Relaxed structures: Ag2CdSiTe4

The Si and Ag atoms of Ag2CdSiTe4 were arranged in different patterns on the sites that they share. All patterns used one cell of 16 atoms with 6 of these sites, and the atoms and the lattice relaxed.

Ag2CdSiTe4 (C2), relaxed in r2SCAN (VASP):
{"group": "C2", "cell": {"a": 9.05, "b": 12.338, "c": 6.399, "beta": 135.0}, "sites": [["Ag", "2a", 0, 0.5, 0], ["Ag", "2b", 0, 0.25, 0.5], ["Cd", "2a", 0, 0, 0], ["Si", "2b", 0, 0.75, 0.5], ["Te", "4c", 0.2268, 0.633, 0.962], ["Te", "4c", 0.2352, 0.867, 0.5084]]}

Ag2CdSiTe4 (started in C2), relaxed in PBEsol (VASP) (doubtful: it relaxed to a cell whose proportions differ from the given one's by over 8%):
{"group": "I-4", "cell": {"a": 6.305, "c": 12.299}, "sites": [["Ag", "2b", 0, 0, 0.5], ["Ag", "2d", 0, 0.5, 0.75], ["Cd", "2a", 0, 0, 0], ["Si", "2c", 0, 0.5, 0.25], ["Te", "8g", 0.2293, 0.7401, 0.3676]]}

Ag2CdSiTe4 (Ama2), relaxed in PBEsol (VASP) (doubtful: it relaxed to a cell whose proportions differ from the given one's by over 8%):
{"group": "Ama2", "cell": {"a": 9.344, "b": 8.789, "c": 11.965}, "sites": [["Ag", "4a", 0, 0, 0.5027], ["Ag", "4b", 0.25, 0.2568, 0.2553], ["Cd", "4b", 0.25, 0.2248, 0.7528], ["Si", "4a", 0, 0, 0.0062], ["Te", "4b", 0.25, 0.0013, 0.1145], ["Te", "4b", 0.25, 0.4867, 0.1087], ["Te", "8c", 0.0048, 0.2632, 0.3799]]}

Ag2CdSiTe4 (Aem2), relaxed in PBEsol (VASP) (doubtful: it relaxed to a cell whose proportions differ from the given one's by over 8%):
{"group": "Aem2", "cell": {"a": 8.782, "b": 8.971, "c": 12.485}, "sites": [["Ag", "4b", 0.5, 0, 0.4887], ["Ag", "4c", 0.2308, 0.25, 0.2486], ["Cd", "4c", 0.2514, 0.25, 0.7492], ["Si", "4a", 0, 0, 0.0095], ["Te", "4c", 0.0001, 0.25, 0.3973], ["Te", "4c", 0.4873, 0.25, 0.3677], ["Te", "8d", 0.2421, 0.0062, 0.1195]]}
